Relaxed surfaces of Nb3N (Pnma)

Miller indices refer to the conventional cell with roughly a = 5.6 Å, b = 8.1 Å, c = 5.5 Å. A slab's termination, or an adsorbate's site, needn't be the most stable one. Unless it was free, the lattice is the bulk crystal's, which may come from another functional.

A (102) slab with H added as an adsorbate (1 H, 32 N and 96 Nb atoms), relaxed in r2SCAN with the first 66 atoms held:
129
Lattice="8.014 0 0 0 24.6323 0 0 0 24.5829" pbc="T T F"
N 0.058 0.021 6.349
N 3.949 0.021 6.349
Nb 2.004 0.201 6.949
Nb 0.651 8.78 7.108
Nb 3.356 8.78 7.108
Nb 0.622 20.828 7.139
Nb 3.385 20.828 7.139
Nb 2.004 2.991 7.206
N 4.021 3.763 7.186
N 8 3.763 7.186
Nb 2.004 12.035 7.15
Nb 4.598 1.722 7.288
Nb 7.423 1.722 7.288
Nb 0.562 5.767 7.347
Nb 3.445 5.767 7.347
Nb 2.004 15.082 7.415
N 0.022 15.928 7.368
N 3.985 15.928 7.368
Nb 0.57 17.932 7.512
Nb 3.437 17.932 7.512
Nb 4.693 13.963 7.573
Nb 7.329 13.963 7.573
Nb 4.549 23.299 7.617
Nb 7.472 23.299 7.617
Nb 6.011 4.312 7.773
Nb 6.011 7.348 7.785
Nb 4.494 11.158 7.803
Nb 7.527 11.158 7.803
Nb 6.011 19.537 7.897
Nb 6.011 16.491 7.951
N 0.014 7.42 8.55
N 3.993 7.42 8.55
N 0.009 19.605 8.673
N 3.998 19.605 8.673
Nb 2.004 22.708 9.098
Nb 0.578 3.8 9.418
Nb 3.429 3.8 9.418
Nb 2.004 7.329 9.376
Nb 2.004 10.39 9.396
Nb 2.004 19.566 9.493
Nb 0.599 0.835 9.629
Nb 3.408 0.835 9.629
Nb 0.597 16.056 9.617
Nb 3.41 16.056 9.617
N 0.013 23.4 9.71
N 3.994 23.4 9.71
Nb 4.612 9.038 9.842
Nb 7.409 9.038 9.842
Nb 0.619 13.117 9.822
Nb 3.388 13.117 9.822
Nb 4.587 21.332 9.815
Nb 7.435 21.332 9.815
N 0.007 11.084 9.869
N 4 11.084 9.869
Nb 6.011 2.498 10.034
Nb 4.587 6.149 10.138
Nb 7.434 6.149 10.138
Nb 6.011 24.052 10.11
Nb 6.011 11.726 10.306
Nb 6.011 14.779 10.274
Nb 4.591 18.419 10.307
Nb 7.43 18.419 10.307
N 4.01 2.452 10.942
N 8.011 2.452 10.942
N 0.003 14.724 11.141
N 4.004 14.724 11.141
Nb 2.003 2.398 11.808
Nb 2.003 5.451 11.779
Nb 0.586 23.39 11.779
Nb 3.421 23.39 11.779
Nb 0.58 11.027 11.945
Nb 3.427 11.027 11.945
Nb 2.003 14.681 12.048
Nb 2.003 17.752 11.978
N 4.014 6.094 12.213
N 8.007 6.094 12.214
Nb 0.605 8.139 12.241
Nb 3.402 8.139 12.241
Nb 4.626 4.06 12.26
Nb 7.394 4.06 12.26
Nb 0.58 20.478 12.264
Nb 3.427 20.478 12.264
N 4.018 18.409 12.374
N 8.003 18.409 12.374
Nb 4.605 1.121 12.467
Nb 7.416 1.121 12.466
Nb 4.607 16.343 12.453
Nb 7.413 16.343 12.453
Nb 6.01 22.221 12.603
Nb 6.01 6.787 12.686
Nb 6.011 9.849 12.707
Nb 4.586 13.377 12.665
Nb 7.436 13.377 12.665
Nb 6.01 19.104 12.972
N 0.002 22.195 13.413
N 4.005 22.195 13.413
N 4.022 9.756 13.533
N 8 9.756 13.534
Nb 2.004 0.692 14.133
Nb 2.004 22.219 14.183
Nb 0.486 6.02 14.28
Nb 3.52 6.02 14.279
Nb 2.004 9.83 14.298
Nb 2.004 12.866 14.312
Nb 0.688 3.215 14.508
Nb 3.32 3.215 14.509
Nb 0.539 18.528 14.468
Nb 3.468 18.528 14.467
Nb 4.577 23.885 14.558
Nb 7.445 23.886 14.558
N 4.032 1.252 14.715
N 7.99 1.252 14.715
Nb 6.011 2.099 14.664
Nb 4.569 11.411 14.736
Nb 7.452 11.411 14.736
Nb 0.592 15.459 14.789
Nb 3.415 15.459 14.789
Nb 6.01 5.149 14.936
N 0.014 13.417 14.895
N 3.994 13.417 14.896
Nb 6.011 14.19 14.876
Nb 4.658 8.398 14.976
Nb 7.363 8.398 14.976
Nb 4.666 20.973 14.979
Nb 7.354 20.973 14.979
Nb 6.01 16.984 15.134
N 4.064 17.16 15.722
N 7.957 17.16 15.722
H 6.01 20.589 16.381

A (210) slab with H added as an adsorbate (1 H, 32 N and 96 Nb atoms), relaxed in r2SCAN with the first 66 atoms held:
129
Lattice="10.9417 0 0 0 16.9511 0 0 0 25.2135" pbc="T T F"
N 2.755 0.526 6.449
N 8.226 0.526 6.449
Nb 1.798 4.55 7.208
Nb 7.269 4.55 7.208
Nb 3.573 9.001 7.156
Nb 9.044 9.001 7.156
Nb 4.536 0.561 7.263
Nb 10.007 0.561 7.263
Nb 2.006 15.868 7.313
Nb 7.477 15.868 7.313
N 5.403 5.505 7.396
N 10.873 5.505 7.396
Nb 0.912 12.83 7.363
Nb 6.382 12.83 7.363
N 2.767 13.903 7.424
N 8.238 13.903 7.424
Nb 0.591 7.584 7.475
Nb 6.061 7.584 7.475
Nb 1.81 1.851 7.636
Nb 7.281 1.851 7.636
Nb 0.965 10.225 7.576
Nb 6.436 10.225 7.576
Nb 3.571 11.997 7.835
Nb 9.042 11.997 7.835
Nb 4.636 3.574 7.898
Nb 10.107 3.574 7.898
Nb 3.579 6.337 8.083
Nb 9.05 6.337 8.083
Nb 4.604 14.763 8.112
Nb 10.075 14.763 8.112
N 2.811 10.146 8.702
N 8.282 10.146 8.702
N 5.461 1.739 8.778
N 10.932 1.739 8.778
Nb 0.869 5.59 9.449
Nb 6.34 5.59 9.449
Nb 1.883 14.021 9.523
Nb 7.354 14.021 9.523
Nb 3.62 1.523 9.845
Nb 9.091 1.523 9.845
Nb 2.076 8.456 9.801
Nb 7.547 8.456 9.801
Nb 4.674 9.951 9.754
Nb 10.145 9.951 9.754
Nb 0.709 16.911 9.76
Nb 6.18 16.911 9.76
N 2.77 6.452 10.07
N 8.241 6.452 10.07
N 5.442 14.925 10.089
N 10.913 14.925 10.089
Nb 1.859 11.334 10.195
Nb 7.33 11.334 10.195
Nb 0.911 2.913 10.272
Nb 6.381 2.913 10.272
Nb 4.701 12.902 10.347
Nb 10.172 12.902 10.347
Nb 3.509 4.452 10.365
Nb 8.98 4.452 10.365
Nb 4.657 7.338 10.685
Nb 10.128 7.338 10.685
Nb 3.557 15.81 10.675
Nb 9.028 15.81 10.675
N 0.011 11.143 11.313
N 5.482 11.143 11.313
N 2.746 2.72 11.4
N 8.217 2.72 11.4
Nb 1.923 6.521 12.033
Nb 7.391 6.529 12.028
Nb 0.822 15.003 12.038
Nb 6.294 15.004 12.038
Nb 0.772 9.412 12.348
Nb 6.246 9.412 12.348
Nb 1.962 0.96 12.364
Nb 7.435 0.964 12.369
Nb 9.118 10.95 12.44
Nb 3.65 10.953 12.444
Nb 4.595 2.529 12.514
Nb 10.063 2.529 12.514
N 0.032 7.411 12.642
N 5.506 7.414 12.642
N 2.706 15.891 12.624
N 8.177 15.89 12.626
Nb 4.8 5.42 12.939
Nb 10.283 5.403 12.907
Nb 0.887 12.34 12.866
Nb 6.358 12.339 12.868
Nb 1.943 3.904 12.971
Nb 7.401 3.919 12.953
Nb 3.447 13.909 12.959
Nb 8.916 13.904 12.956
Nb 4.618 16.794 13.19
Nb 10.088 16.79 13.192
Nb 3.602 8.283 13.25
Nb 9.075 8.272 13.265
N 2.728 12.13 13.933
N 8.199 12.123 13.934
N 0.066 3.713 14.016
N 5.541 3.714 14.011
Nb 0.849 7.536 14.623
Nb 6.317 7.531 14.63
Nb 1.864 16.054 14.6
Nb 7.335 16.053 14.602
Nb 1.907 10.298 14.816
Nb 7.377 10.292 14.818
Nb 0.821 1.86 14.874
Nb 6.303 1.866 14.877
Nb 9.155 3.624 15.128
Nb 4.548 12.019 15.077
Nb 10.02 12.012 15.076
Nb 3.721 3.636 15.162
Nb 8.81 6.283 15.244
Nb 3.636 1.048 15.341
Nb 3.37 6.319 15.299
N 2.666 8.365 15.314
N 8.142 8.357 15.32
N 0.027 16.907 15.289
N 5.492 16.915 15.289
Nb 9.112 1.024 15.358
Nb 1.802 13.308 15.449
Nb 7.274 13.306 15.448
Nb 4.739 14.95 15.41
Nb 10.208 14.944 15.406
Nb 0.816 4.9 15.535
Nb 4.534 9.319 15.491
Nb 10.008 9.313 15.507
Nb 6.339 4.854 15.555
N 0.022 13.335 16.266
N 5.495 13.341 16.266
H 2.626 4.849 16.448

A (210) slab with H added as an adsorbate (1 H, 32 N and 96 Nb atoms), relaxed in r2SCAN with the first 66 atoms held:
129
Lattice="10.9417 0 0 0 16.9511 0 0 0 25.2135" pbc="T T F"
N 2.755 0.526 6.449
N 8.226 0.526 6.449
Nb 1.798 4.55 7.208
Nb 7.269 4.55 7.208
Nb 3.573 9.001 7.156
Nb 9.044 9.001 7.156
Nb 4.536 0.561 7.263
Nb 10.007 0.561 7.263
Nb 2.006 15.868 7.313
Nb 7.477 15.868 7.313
N 5.403 5.505 7.396
N 10.873 5.505 7.396
Nb 0.912 12.83 7.363
Nb 6.382 12.83 7.363
N 2.767 13.903 7.424
N 8.238 13.903 7.424
Nb 0.591 7.584 7.475
Nb 6.061 7.584 7.475
Nb 1.81 1.851 7.636
Nb 7.281 1.851 7.636
Nb 0.965 10.225 7.576
Nb 6.436 10.225 7.576
Nb 3.571 11.997 7.835
Nb 9.042 11.997 7.835
Nb 4.636 3.574 7.898
Nb 10.107 3.574 7.898
Nb 3.579 6.337 8.083
Nb 9.05 6.337 8.083
Nb 4.604 14.763 8.112
Nb 10.075 14.763 8.112
N 2.811 10.146 8.702
N 8.282 10.146 8.702
N 5.461 1.739 8.778
N 10.932 1.739 8.778
Nb 0.869 5.59 9.449
Nb 6.34 5.59 9.449
Nb 1.883 14.021 9.523
Nb 7.354 14.021 9.523
Nb 3.62 1.523 9.845
Nb 9.091 1.523 9.845
Nb 2.076 8.456 9.801
Nb 7.547 8.456 9.801
Nb 4.674 9.951 9.754
Nb 10.145 9.951 9.754
Nb 0.709 16.911 9.76
Nb 6.18 16.911 9.76
N 2.77 6.452 10.07
N 8.241 6.452 10.07
N 5.442 14.925 10.089
N 10.913 14.925 10.089
Nb 1.859 11.334 10.195
Nb 7.33 11.334 10.195
Nb 0.911 2.913 10.272
Nb 6.381 2.913 10.272
Nb 4.701 12.902 10.347
Nb 10.172 12.902 10.347
Nb 3.509 4.452 10.365
Nb 8.98 4.452 10.365
Nb 4.657 7.338 10.685
Nb 10.128 7.338 10.685
Nb 3.557 15.81 10.675
Nb 9.028 15.81 10.675
N 0.011 11.143 11.313
N 5.482 11.143 11.313
N 2.746 2.72 11.4
N 8.217 2.72 11.4
Nb 1.921 6.528 12.031
Nb 7.387 6.524 12.03
Nb 0.824 15.007 12.037
Nb 6.294 15.004 12.039
Nb 1.973 0.968 12.377
Nb 7.436 0.963 12.368
Nb 0.774 9.414 12.35
Nb 6.243 9.412 12.351
Nb 3.648 10.95 12.442
Nb 9.119 10.955 12.441
Nb 4.591 2.533 12.518
Nb 10.063 2.532 12.516
N 0.035 7.416 12.641
N 5.504 7.408 12.644
N 2.707 15.891 12.625
N 8.179 15.89 12.623
Nb 1.921 3.923 12.946
Nb 4.802 5.409 12.925
Nb 10.273 5.415 12.907
Nb 0.888 12.342 12.868
Nb 6.358 12.341 12.868
Nb 7.403 3.91 12.964
Nb 3.445 13.903 12.953
Nb 8.919 13.907 12.958
Nb 4.62 16.789 13.189
Nb 10.089 16.795 13.191
Nb 3.605 8.274 13.259
Nb 9.073 8.279 13.252
N 2.73 12.126 13.934
N 8.2 12.128 13.934
N 0.066 3.722 14.01
N 5.533 3.715 14.031
Nb 0.844 7.537 14.626
Nb 6.328 7.536 14.627
Nb 1.865 16.053 14.603
Nb 7.343 16.051 14.602
Nb 1.912 10.293 14.817
Nb 7.383 10.296 14.817
Nb 0.841 1.871 14.879
Nb 6.29 1.861 14.881
Nb 3.658 3.599 15.13
Nb 9.168 3.653 15.142
Nb 4.55 12.016 15.079
Nb 10.022 12.016 15.079
Nb 9.111 1.045 15.34
Nb 3.375 6.318 15.302
Nb 8.828 6.299 15.251
N 2.67 8.349 15.309
N 8.146 8.365 15.317
N 0.026 16.918 15.29
N 5.505 16.903 15.284
Nb 3.635 1.005 15.37
Nb 4.75 14.938 15.395
Nb 10.212 14.952 15.406
Nb 0.853 4.869 15.534
Nb 4.544 9.326 15.485
Nb 10.015 9.324 15.493
Nb 1.804 13.304 15.45
Nb 7.282 13.306 15.452
Nb 6.332 4.865 15.556
N 0.026 13.339 16.267
N 5.501 13.335 16.27
H 4.432 4.951 16.39

A (210) slab with H added as an adsorbate (1 H, 32 N and 96 Nb atoms), relaxed in r2SCAN with the first 66 atoms held:
129
Lattice="10.9417 0 0 0 16.9511 0 0 0 25.2135" pbc="T T F"
N 2.755 0.526 6.449
N 8.226 0.526 6.449
Nb 1.798 4.55 7.208
Nb 7.269 4.55 7.208
Nb 3.573 9.001 7.156
Nb 9.044 9.001 7.156
Nb 4.536 0.561 7.263
Nb 10.007 0.561 7.263
Nb 2.006 15.868 7.313
Nb 7.477 15.868 7.313
N 5.403 5.505 7.396
N 10.873 5.505 7.396
Nb 0.912 12.83 7.363
Nb 6.382 12.83 7.363
N 2.767 13.903 7.424
N 8.238 13.903 7.424
Nb 0.591 7.584 7.475
Nb 6.061 7.584 7.475
Nb 1.81 1.851 7.636
Nb 7.281 1.851 7.636
Nb 0.965 10.225 7.576
Nb 6.436 10.225 7.576
Nb 3.571 11.997 7.835
Nb 9.042 11.997 7.835
Nb 4.636 3.574 7.898
Nb 10.107 3.574 7.898
Nb 3.579 6.337 8.083
Nb 9.05 6.337 8.083
Nb 4.604 14.763 8.112
Nb 10.075 14.763 8.112
N 2.811 10.146 8.702
N 8.282 10.146 8.702
N 5.461 1.739 8.778
N 10.932 1.739 8.778
Nb 0.869 5.59 9.449
Nb 6.34 5.59 9.449
Nb 1.883 14.021 9.523
Nb 7.354 14.021 9.523
Nb 3.62 1.523 9.845
Nb 9.091 1.523 9.845
Nb 2.076 8.456 9.801
Nb 7.547 8.456 9.801
Nb 4.674 9.951 9.754
Nb 10.145 9.951 9.754
Nb 0.709 16.911 9.76
Nb 6.18 16.911 9.76
N 2.77 6.452 10.07
N 8.241 6.452 10.07
N 5.442 14.925 10.089
N 10.913 14.925 10.089
Nb 1.859 11.334 10.195
Nb 7.33 11.334 10.195
Nb 0.911 2.913 10.272
Nb 6.381 2.913 10.272
Nb 4.701 12.902 10.347
Nb 10.172 12.902 10.347
Nb 3.509 4.452 10.365
Nb 8.98 4.452 10.365
Nb 4.657 7.338 10.685
Nb 10.128 7.338 10.685
Nb 3.557 15.81 10.675
Nb 9.028 15.81 10.675
N 0.011 11.143 11.313
N 5.482 11.143 11.313
N 2.746 2.72 11.4
N 8.217 2.72 11.4
Nb 1.922 6.525 12.027
Nb 7.396 6.529 12.029
Nb 0.825 15.002 12.034
Nb 6.296 15 12.04
Nb 0.771 9.41 12.349
Nb 6.243 9.41 12.347
Nb 1.967 0.96 12.377
Nb 7.437 0.961 12.365
Nb 9.118 10.947 12.439
Nb 3.648 10.95 12.442
Nb 4.594 2.533 12.522
Nb 10.066 2.527 12.517
N 0.035 7.411 12.645
N 5.507 7.415 12.643
N 2.701 15.887 12.633
N 8.183 15.89 12.625
Nb 4.816 5.411 12.898
Nb 10.286 5.406 12.911
Nb 0.89 12.34 12.866
Nb 6.36 12.336 12.867
Nb 8.917 13.899 12.949
Nb 1.941 3.917 12.963
Nb 7.41 3.918 12.957
Nb 3.45 13.911 12.974
Nb 4.615 16.79 13.199
Nb 10.092 16.792 13.204
Nb 3.606 8.272 13.266
Nb 9.078 8.272 13.267
N 2.729 12.12 13.932
N 8.199 12.119 13.934
N 0.074 3.714 14.01
N 5.541 3.727 14.013
Nb 0.848 7.522 14.632
Nb 6.314 7.527 14.63
Nb 7.332 16.048 14.597
Nb 1.869 16.06 14.615
Nb 1.901 10.29 14.813
Nb 7.372 10.288 14.814
Nb 0.837 1.874 14.887
Nb 6.32 1.88 14.868
Nb 9.168 3.635 15.131
Nb 3.696 3.678 15.145
Nb 4.546 12.016 15.077
Nb 10.019 12 15.07
Nb 3.333 6.268 15.232
Nb 8.796 6.281 15.234
Nb 3.677 1.04 15.348
N 2.668 8.36 15.319
N 8.138 8.358 15.32
N 0.024 16.914 15.295
N 5.52 16.923 15.282
Nb 9.118 1.032 15.371
Nb 1.786 13.285 15.439
Nb 7.272 13.308 15.44
Nb 10.209 14.943 15.396
Nb 4.534 9.311 15.509
Nb 10.004 9.306 15.514
Nb 4.719 14.957 15.455
Nb 0.82 4.862 15.562
Nb 6.313 4.866 15.558
H 3.175 16.154 16.197
N 0.009 13.333 16.263
N 5.494 13.341 16.265

A (010) slab (8 N and 24 Nb atoms), relaxed in r2SCAN with the first 12 atoms held:
32
Lattice="5.4708 0 0 0 5.5172 0 0 0 29.3909" pbc="T T F"
N 0 0 11.983
N 2.735 2.759 11.983
Nb 3.598 0.903 12.57
Nb 4.608 3.662 12.57
Nb 0.729 0.398 13.987
Nb 2.007 3.157 13.987
Nb 3.598 0.903 15.404
Nb 4.608 3.662 15.404
N 0 0 15.99
N 2.735 2.759 15.99
Nb 0.863 1.855 16.577
Nb 1.873 4.614 16.577
Nb 3.7 1.152 7.532
Nb 4.506 3.91 7.532
N 0.056 0.174 7.907
N 2.679 2.933 7.907
Nb 0.822 2.045 8.551
Nb 1.914 4.804 8.551
Nb 3.476 2.397 9.984
Nb 4.73 5.155 9.984
Nb 0.87 1.848 11.386
Nb 1.866 4.607 11.386
Nb 3.433 2.393 18.025
Nb 4.773 5.151 18.025
Nb 0.793 1.981 19.377
Nb 1.943 4.739 19.377
N 0.012 0.12 20.006
N 2.723 2.879 20.006
Nb 3.599 1.039 20.643
Nb 4.607 3.798 20.643
Nb 1.017 0.44 21.805
Nb 1.718 3.199 21.805

A (001) slab (8 N and 24 Nb atoms), relaxed in r2SCAN:
32
Lattice="5.5172 0 0 0 8.014 0 0 0 24.712" pbc="T T F"
Nb 3.735 0.738 7.608
Nb 3.735 3.269 7.608
Nb 4.717 6.011 7.922
N 0.028 4.039 8.222
N 0.028 7.982 8.222
Nb 0.484 2.004 8.815
Nb 1.869 4.596 9.065
Nb 1.869 7.425 9.065
Nb 3.216 2.004 10.223
Nb 4.637 4.584 10.218
Nb 4.637 7.437 10.218
N 2.753 4.008 10.979
N 2.753 8.013 10.979
Nb 2.331 6.011 11.683
Nb 0.914 0.604 11.832
Nb 0.914 3.403 11.832
Nb 3.673 0.604 12.88
Nb 3.673 3.403 12.88
Nb 5.09 6.011 13.029
N 5.512 4.008 13.733
N 5.512 8.013 13.733
Nb 0.458 2.004 14.489
Nb 1.879 4.584 14.494
Nb 1.879 7.437 14.494
Nb 4.627 4.596 15.647
Nb 4.627 7.425 15.647
Nb 3.243 2.004 15.897
N 2.787 4.039 16.49
N 2.787 7.982 16.49
Nb 1.959 6.011 16.79
Nb 0.976 0.738 17.104
Nb 0.976 3.269 17.104

A (101) slab (12 N and 36 Nb atoms), relaxed in r2SCAN with the first 16 atoms held:
48
Lattice="7.7698 0 0 0 8.014 0 0 0 25.3131" pbc="T T F"
Nb 7.125 0.586 11.321
Nb 7.125 3.421 11.321
Nb 4.628 4.593 11.275
Nb 4.628 7.428 11.275
Nb 0.296 6.011 12.443
Nb 2.025 0.586 12.547
Nb 2.025 3.421 12.547
Nb 4.746 2.004 13.003
N 0.066 0 13.24
N 3.95 0 13.24
N 0.066 4.007 13.24
N 3.95 4.007 13.24
Nb 3.154 6.011 13.478
Nb 5.875 4.593 13.934
Nb 5.875 7.428 13.934
Nb 7.605 2.004 14.038
Nb 0.626 4.533 7.501
Nb 0.626 7.488 7.501
Nb 3.077 0.62 7.565
Nb 3.077 3.387 7.565
Nb 5.839 0.584 8.632
Nb 5.839 3.423 8.632
Nb 4.264 6.011 8.653
Nb 0.834 2.004 9.071
N 7.76 0.019 9.384
N 3.902 4.011 9.351
N 7.76 3.988 9.384
N 3.902 8.01 9.351
Nb 7.028 6.011 9.636
Nb 1.944 4.602 10.025
Nb 1.944 7.419 10.025
Nb 3.767 2.004 10.148
Nb 0.844 4.595 15.123
Nb 0.844 7.426 15.123
Nb 3.297 0.588 15.168
Nb 3.297 3.419 15.168
Nb 4.271 6.011 16.442
Nb 5.939 0.584 16.526
Nb 5.939 3.423 16.526
Nb 0.815 2.004 16.808
Nb 7.141 6.011 16.946
N 0.062 0.017 17.201
N 0.062 3.99 17.201
N 3.971 4.009 17.186
N 3.971 8.012 17.186
Nb 3.52 2.004 17.701
Nb 2.008 4.514 17.688
Nb 2.008 7.507 17.688

A (102) slab (20 N and 60 Nb atoms), relaxed in r2SCAN with the first 26 atoms held:
80
Lattice="8.014 0 0 0 12.3161 0 0 0 26.2844" pbc="T T F"
N 0 9.803 11.542
N 4.007 9.803 11.542
Nb 2.004 0.493 12.291
Nb 0.586 6.139 12.396
Nb 3.421 6.139 12.396
Nb 2.004 9.77 12.372
Nb 0.586 3.219 12.717
Nb 3.421 3.219 12.717
N 0 1.174 12.768
N 4.007 1.174 12.768
Nb 4.593 11.444 12.819
Nb 7.428 11.444 12.819
Nb 4.593 8.524 13.139
Nb 7.428 8.524 13.139
Nb 6.011 1.854 13.244
Nb 6.011 4.893 13.163
N 0 4.86 13.993
N 4.007 4.86 13.993
Nb 2.004 7.866 14.742
Nb 0.586 1.196 14.846
Nb 3.421 1.196 14.846
Nb 2.004 4.827 14.823
N 0 8.547 15.218
N 4.007 8.547 15.218
Nb 0.586 10.592 15.167
Nb 3.421 10.592 15.167
Nb 0.65 3.77 7.613
Nb 3.357 3.77 7.613
Nb 2.004 7.094 7.614
Nb 2.004 10.192 7.772
N 0.022 11.024 7.758
N 3.985 11.024 7.758
Nb 0.565 0.729 7.895
Nb 3.442 0.729 7.895
Nb 4.683 9.034 7.978
Nb 7.338 9.034 7.978
Nb 6.011 2.323 8.31
Nb 4.495 6.193 8.268
Nb 7.526 6.193 8.268
Nb 6.011 11.574 8.335
N 0.014 2.415 9.066
N 3.993 2.415 9.066
Nb 2.004 2.35 9.894
Nb 2.004 5.428 9.866
Nb 0.596 11.122 9.988
Nb 3.411 11.122 9.988
Nb 4.607 4.081 10.323
Nb 7.414 4.081 10.323
N 0.001 6.134 10.331
N 4.006 6.134 10.331
Nb 0.608 8.177 10.251
Nb 3.399 8.177 10.251
Nb 4.584 1.176 10.688
Nb 7.437 1.176 10.688
Nb 6.011 9.843 10.667
Nb 6.011 6.781 10.793
Nb 4.601 6.481 15.292
Nb 7.42 6.481 15.292
Nb 4.587 3.533 15.542
Nb 7.434 3.533 15.542
Nb 6.011 0.006 15.597
Nb 6.011 9.235 15.776
N 4.019 12.258 16.416
N 8.002 12.258 16.416
Nb 2.004 3.039 17.181
Nb 2.004 12.272 17.208
Nb 0.553 8.616 17.304
Nb 3.454 8.616 17.304
Nb 4.565 1.586 17.625
Nb 7.456 1.586 17.625
Nb 6.011 4.367 17.738
Nb 0.595 5.615 17.652
Nb 3.412 5.615 17.652
N 0.014 3.591 17.767
N 3.993 3.591 17.767
Nb 4.625 11.009 17.92
Nb 7.396 11.009 17.92
Nb 6.011 7.13 18.009
N 4.068 7.3 18.608
N 7.953 7.3 18.608

A (031) slab (20 N and 60 Nb atoms), relaxed in r2SCAN:
80
Lattice="5.5172 0 0 0 18.2646 0 0 0 26.7823" pbc="T T F"
N 0.164 1.641 7.755
Nb 1.993 1.316 8.311
N 2.903 17.556 8.415
Nb 2.386 4.405 8.497
N 5.292 8.512 8.45
Nb 0.566 10.5 8.523
Nb 0.5 13.422 8.451
Nb 1.642 7.493 8.57
Nb 1.06 16.515 8.572
Nb 4.762 0.166 8.777
Nb 5.114 3.219 8.885
Nb 4.466 6.589 8.891
Nb 3.398 9.405 8.947
Nb 3.123 12.37 8.857
Nb 3.772 15.587 8.861
N 2.652 6.011 9.795
N 0.091 15.08 9.77
Nb 0.798 5.5 10.661
Nb 0.356 8.659 10.713
Nb 1.966 14.603 10.659
Nb 2.383 17.783 10.652
Nb 1.78 2.492 10.829
Nb 1.034 11.6 10.911
N 5.425 3.555 10.978
N 2.89 12.647 10.952
Nb 4.721 13.679 11.146
Nb 3.572 4.578 11.175
Nb 5.109 16.613 11.249
Nb 4.537 1.593 11.253
Nb 3.139 7.494 11.286
Nb 3.781 10.725 11.315
N 2.708 1.063 12.169
N 0.082 10.179 12.239
Nb 0.884 0.534 13.048
Nb 0.354 3.763 13.089
Nb 1.897 9.656 13.114
Nb 2.437 12.89 13.075
Nb 1.87 15.838 13.213
Nb 0.897 6.689 13.259
N 2.768 7.723 13.417
N 0.01 16.874 13.365
Nb 3.655 17.908 13.524
Nb 4.629 8.759 13.57
Nb 3.113 2.57 13.693
Nb 3.642 5.799 13.734
Nb 5.196 11.707 13.707
Nb 4.655 14.942 13.668
N 2.841 14.418 14.544
N 5.466 5.27 14.613
Nb 1.779 4.74 15.53
Nb 2.35 7.985 15.533
Nb 1.023 13.872 15.467
Nb 0.38 17.104 15.496
Nb 0.814 1.755 15.607
Nb 1.962 10.918 15.637
N 2.667 2.777 15.804
N 0.132 11.951 15.83
Nb 3.793 12.998 15.871
Nb 4.539 3.841 15.953
Nb 3.557 0.833 16.121
Nb 5.142 6.814 16.13
Nb 4.725 9.995 16.123
Nb 3.115 15.938 16.07
N 5.41 0.322 16.987
N 2.85 9.518 17.012
Nb 0.639 15.192 17.836
Nb 2.356 3.114 17.897
Nb 1.014 9.011 17.922
Nb 0.365 12.227 17.925
Nb 1.707 18.008 17.891
Nb 2.003 6.167 18.005
Nb 3.819 8.083 18.211
Nb 4.4 17.105 18.213
Nb 5.145 1.928 18.285
Nb 3.258 11.176 18.331
Nb 3.325 14.098 18.259
N 2.533 16.086 18.332
N 0.144 7.041 18.367
Nb 4.752 5.017 18.471
N 2.923 4.692 19.028

A (011) slab (12 N and 36 Nb atoms), relaxed in r2SCAN with the first 16 atoms held:
48
Lattice="5.5172 0 0 0 9.7033 0 0 0 27.5013" pbc="T T F"
Nb 3.662 4.505 11.908
Nb 4.614 9.357 11.908
N 0 3.534 12.29
N 2.759 8.386 12.29
Nb 1.855 2.564 12.673
Nb 0.903 7.415 12.673
Nb 4.614 1.994 13.506
Nb 3.662 6.846 13.506
Nb 0.398 4.778 14.022
Nb 2.36 9.63 14.022
N 2.759 1.992 14.55
N 0 6.844 14.55
Nb 3.157 4.058 15.077
Nb 5.119 8.909 15.077
Nb 0.903 1.99 15.593
Nb 1.855 6.841 15.593
Nb 4.585 2.614 7.696
Nb 3.691 7.466 7.696
N 2.833 1.656 7.812
N 5.442 6.508 7.812
Nb 0.991 0.825 8.251
Nb 1.768 5.677 8.251
Nb 3.718 0.167 9.003
Nb 4.558 5.019 9.003
Nb 2.291 3.006 9.405
Nb 0.468 7.857 9.405
N 0.046 0.198 10.044
N 2.712 5.05 10.044
Nb 5.058 2.283 10.56
Nb 3.218 7.135 10.56
Nb 1.884 0.244 11.079
Nb 0.875 5.096 11.079
Nb 3.662 1.448 16.458
Nb 4.613 6.3 16.458
N 5.507 0.456 16.816
N 2.769 5.308 16.816
Nb 0.9 4.335 17.115
Nb 1.859 9.186 17.115
Nb 3.62 3.794 18.14
Nb 4.656 8.645 18.14
Nb 0.491 1.758 18.502
Nb 2.268 6.61 18.502
N 0.016 3.741 19.068
N 2.743 8.593 19.068
Nb 2.985 0.953 19.446
Nb 5.291 5.804 19.446
Nb 1.798 4.088 20.004
Nb 0.961 8.94 20.004

A (111) slab (12 N and 36 Nb atoms), relaxed in r2SCAN with the first 18 atoms held:
48
Lattice="7.7698 0 0 3.8521 8.906 0 0 0 25.0597" pbc="T T F"
Nb 5.875 0.442 10.678
Nb 3.154 1.916 10.886
Nb 2.025 4.653 11.178
Nb 7.125 7.738 11.311
N 3.95 3.822 11.546
N 7.835 3.822 11.546
Nb 4.628 8.813 11.781
Nb 5.875 2.992 11.915
Nb 4.746 5.729 12.207
Nb 9.795 7.203 12.414
Nb 8.545 2.458 13.017
Nb 7.605 5.277 13.138
N 3.95 7.428 13.294
N 7.835 7.428 13.294
Nb 4.214 0.673 13.45
Nb 3.273 3.493 13.571
Nb 5.875 7.653 14.174
Nb 7.072 0.222 14.381
Nb 7.151 3.5 7.735
Nb 5.848 6.169 7.741
Nb 6.977 0.404 7.904
N 7.865 5.543 7.972
N 3.985 5.489 8.169
Nb 4.941 1.628 8.424
Nb 9.748 4.775 8.428
Nb 8.522 7.369 8.811
Nb 5.814 8.807 8.951
Nb 4.672 4.147 9.549
Nb 3.608 6.974 9.59
N 7.831 0.235 9.798
N 3.902 0.251 9.763
Nb 8.1 2.381 9.944
Nb 7.115 5.21 10.091
Nb 5.964 3.021 14.751
Nb 3.358 6.055 14.829
N 7.914 2.121 14.986
N 4.013 2.13 15.082
Nb 8.538 7.166 15.316
Nb 2.069 1.26 15.469
Nb 8.661 4.083 15.626
Nb 6.011 5.557 16.102
Nb 5.014 0.799 16.41
Nb 3.625 3.683 16.521
Nb 3.95 7.932 16.695
N 7.931 5.717 16.773
Nb 7.469 1.734 16.964
N 4.056 5.708 16.957
Nb 9.819 5.899 17.489
